Relaxed structures: P63/mmc PtSn(10-10) on F-43m Li2AgSb(110)

4 cells of PtSn(10-10) on 3 of Li2AgSb(110), with [1-210] along [1-1-2]; the film is strained by +4.3% and −2.4% in the plane and −0.3% along its normal. The learned potential PET-MAD placed the film on the substrate, for up to three pairs of terminations. DFT then relaxed up to 6 Å on each side of the interface, with the rest of the substrate held and the rest of the film rigid, and the same atoms of each slab alone.

The interface (30 Ag, 60 Li, 32 Pt, 30 Sb and 32 Sn atoms), relaxed in r2SCAN+rVV10:
184
Lattice="4.6549 6.583 0 -9.3098 6.583 0 0 0 50.4" pbc="T T F"
Sb -4.654 4.939 7.238
Sb 0.001 4.939 7.238
Sb -4.654 11.522 7.238
Li -2.326 3.525 7.335
Li 2.329 3.525 7.335
Li -2.326 10.108 7.335
Li 0.003 1.508 7.57
Li -4.652 8.091 7.57
Li 0.003 8.091 7.57
Ag -6.98 6.361 7.669
Ag -2.325 6.361 7.669
Ag 2.329 6.361 7.669
Sb -2.329 1.697 9.657
Ag -4.655 3.368 9.665
Ag 0 3.368 9.665
Li -4.651 6.456 9.688
Li 0.004 6.456 9.688
Sb -6.984 8.28 9.657
Sb -2.329 8.28 9.657
Ag -4.655 9.951 9.665
Li -4.651 13.039 9.688
Li -2.327 4.828 9.826
Li 2.328 4.828 9.826
Li -2.327 11.411 9.826
Li 0 1.646 12.026
Li -2.327 3.292 12.026
Li 2.327 3.291 12.026
Sb -4.655 4.937 12.026
Sb 0 4.937 12.026
Ag -6.982 6.583 12.026
Ag -2.327 6.583 12.026
Ag 2.327 6.583 12.026
Li -4.655 8.229 12.026
Li 0 8.229 12.026
Li -2.327 9.874 12.026
Sb -4.655 11.52 12.026
Li 0 0 14.353
Sb -2.327 1.646 14.353
Ag -4.655 3.291 14.353
Ag 0 3.292 14.353
Li -6.982 4.937 14.353
Li -2.327 4.937 14.353
Li 2.327 4.937 14.353
Li -4.655 6.583 14.353
Li 0 6.583 14.353
Sb -6.982 8.229 14.353
Sb -2.327 8.229 14.353
Ag -4.655 9.874 14.353
Li 0 1.646 16.68
Li -2.327 3.292 16.68
Li 2.327 3.292 16.68
Sb -4.655 4.937 16.68
Sb 0 4.937 16.68
Ag -6.982 6.583 16.68
Ag -2.327 6.583 16.68
Ag 2.327 6.583 16.68
Li -4.655 8.229 16.68
Li 0 8.229 16.68
Li -2.327 9.874 16.68
Sb -4.655 11.52 16.68
Li 0 0 19.008
Sb -2.327 1.646 19.008
Ag -4.655 3.291 19.008
Ag 0 3.292 19.008
Li -6.982 4.937 19.008
Li -2.327 4.937 19.008
Li 2.327 4.937 19.008
Li -4.655 6.583 19.008
Li 0 6.583 19.008
Sb -6.982 8.229 19.008
Sb -2.327 8.229 19.008
Ag -4.655 9.874 19.008
Li 0 1.646 21.335
Li -2.327 3.292 21.335
Li 2.327 3.292 21.335
Sb -4.655 4.937 21.335
Sb 0 4.937 21.335
Ag -6.982 6.583 21.335
Ag -2.327 6.583 21.335
Ag 2.327 6.583 21.335
Li -4.655 8.229 21.335
Li 0 8.229 21.335
Li -2.327 9.874 21.335
Sb -4.655 11.52 21.335
Li 0 0 23.663
Sb -2.327 1.646 23.663
Ag -4.655 3.291 23.663
Ag 0 3.292 23.663
Li -6.982 4.937 23.663
Li -2.327 4.937 23.663
Li 2.327 4.937 23.663
Li -4.655 6.583 23.663
Li 0 6.583 23.663
Sb -6.982 8.229 23.663
Sb -2.327 8.229 23.663
Ag -4.655 9.874 23.663
Li -2.287 9.844 25.792
Sb -4.758 5.006 25.903
Sb 0.022 4.967 25.918
Ag -2.368 6.438 25.885
Ag 2.368 6.481 25.871
Li -2.35 3.51 25.974
Ag -7.011 6.716 26.079
Sb -4.631 11.472 26.109
Li -0.076 1.451 26.184
Li 2.296 3.297 26.204
Li 0.026 7.916 26.167
Li -4.616 8.244 26.186
Li -2.427 11.294 27.939
Sb -2.328 1.776 28.024
Sb -2.33 8.184 28.014
Ag -4.661 3.347 28.107
Ag 0.179 3.338 28.131
Li 2.885 5.513 28.454
Li -4.718 6.307 28.519
Sb -6.944 8.16 28.685
Ag -4.712 9.951 28.786
Li -2.215 4.496 29.287
Li -0.008 7.549 29.545
Li -8.258 6.07 30.029
Sn -5.745 4.338 30.463
Sn 1.088 4.554 30.467
Sn -1.277 1.218 30.594
Sn -3.394 7.831 30.634
Pt 1.191 1.984 31.446
Pt 3.51 5.276 31.405
Pt -5.845 6.941 31.399
Pt -3.516 10.321 31.498
Pt -1.155 3.686 31.638
Pt -3.49 5.316 31.552
Pt 1.146 6.934 31.824
Pt -1.131 8.589 31.839
Sn -5.841 9.433 32.669
Sn -3.454 2.892 32.761
Sn -8.125 6.138 32.79
Sn -1.208 6.09 32.78
Sn -4.74 6.164 33.848
Sn 0.082 2.781 33.879
Sn 2.438 6.029 33.949
Sn -2.441 9.499 33.959
Pt 0.015 0.368 35.129
Pt -2.314 2 35.083
Pt 2.339 3.624 35.129
Pt -4.672 3.663 35.088
Pt -6.982 5.321 35.144
Pt 0.009 5.284 35.092
Pt -2.356 6.954 35.084
Pt -4.694 8.582 35.093
Sn -2.331 4.472 36.309
Sn -6.985 7.764 36.309
Sn -0.003 7.764 36.309
Sn -4.658 11.055 36.309
Sn -1.167 1.18 37.46
Sn -5.822 4.471 37.46
Sn 1.16 4.471 37.46
Sn -3.495 7.763 37.46
Pt 1.161 2.002 38.644
Pt -1.167 3.646 38.644
Pt -3.494 5.294 38.644
Pt 3.488 5.294 38.644
Pt -5.822 6.938 38.644
Pt 1.16 6.938 38.644
Pt -1.166 8.585 38.644
Pt -3.495 10.229 38.644
Sn -3.495 2.826 39.836
Sn -8.15 6.117 39.836
Sn -1.168 6.117 39.836
Sn -5.822 9.409 39.836
Sn -0.004 2.824 40.987
Sn -4.659 6.115 40.987
Sn 2.323 6.115 40.987
Sn -2.332 9.407 40.987
Pt -0.019 0.364 42.13
Pt -2.318 1.99 42.126
Pt -4.674 3.655 42.13
Pt 2.309 3.655 42.13
Pt -6.973 5.281 42.126
Pt 0.009 5.281 42.126
Pt -2.346 6.947 42.13
Pt -4.646 8.572 42.126
Sn -2.331 4.469 43.206
Sn -6.986 7.761 43.206
Sn -0.003 7.76 43.206
Sn -4.658 11.052 43.206

The strained slab of P63/mmc PtSn(10-10) alone (32 Pt and 32 Sn atoms), relaxed in r2SCAN+rVV10:
64
Lattice="4.6549 6.583 0 -9.3098 6.583 0 0 0 25.92" pbc="T T F"
Sn -1.188 1.171 6.635
Sn -5.843 4.463 6.635
Sn 1.138 4.464 6.635
Sn -3.516 7.755 6.635
Pt 1.131 2.001 7.759
Pt -1.181 3.634 7.758
Pt -3.524 5.292 7.758
Pt 3.458 5.292 7.759
Pt -5.836 6.926 7.758
Pt 1.147 6.926 7.758
Pt -1.197 8.583 7.758
Pt -3.508 10.218 7.758
Sn -3.516 2.818 8.793
Sn -8.171 6.109 8.793
Sn -1.188 6.109 8.793
Sn -5.843 9.4 8.793
Sn -0.025 2.818 10.036
Sn -4.68 6.109 10.036
Sn 2.302 6.109 10.036
Sn -2.352 9.401 10.036
Pt -0.017 0.343 11.185
Pt -2.361 2.001 11.185
Pt -4.672 3.635 11.185
Pt 2.311 3.635 11.185
Pt -7.016 5.292 11.185
Pt -0.033 5.292 11.185
Pt -2.344 6.926 11.185
Pt -4.688 8.584 11.185
Sn -2.352 4.464 12.383
Sn -7.007 7.755 12.383
Sn -0.025 7.755 12.383
Sn -4.68 11.047 12.383
Sn -1.189 1.172 13.535
Sn -5.844 4.463 13.535
Sn 1.138 4.463 13.535
Sn -3.517 7.755 13.535
Pt 1.139 1.994 14.719
Pt -1.189 3.638 14.719
Pt -3.516 5.285 14.719
Pt 3.467 5.285 14.719
Pt -5.844 6.929 14.719
Pt 1.138 6.929 14.719
Pt -1.188 8.577 14.719
Pt -3.517 10.221 14.719
Sn -3.517 2.818 15.911
Sn -8.172 6.109 15.911
Sn -1.189 6.109 15.911
Sn -5.844 9.401 15.911
Sn -0.026 2.816 17.062
Sn -4.681 6.107 17.062
Sn 2.301 6.107 17.062
Sn -2.354 9.399 17.062
Pt -0.041 0.355 18.205
Pt -2.34 1.981 18.201
Pt -4.696 3.647 18.205
Pt 2.287 3.647 18.205
Pt -6.995 5.273 18.201
Pt -0.013 5.273 18.201
Pt -2.368 6.938 18.205
Pt -4.668 8.564 18.201
Sn -2.353 4.461 19.281
Sn -7.007 7.752 19.281
Sn -0.025 7.752 19.281
Sn -4.68 11.044 19.281
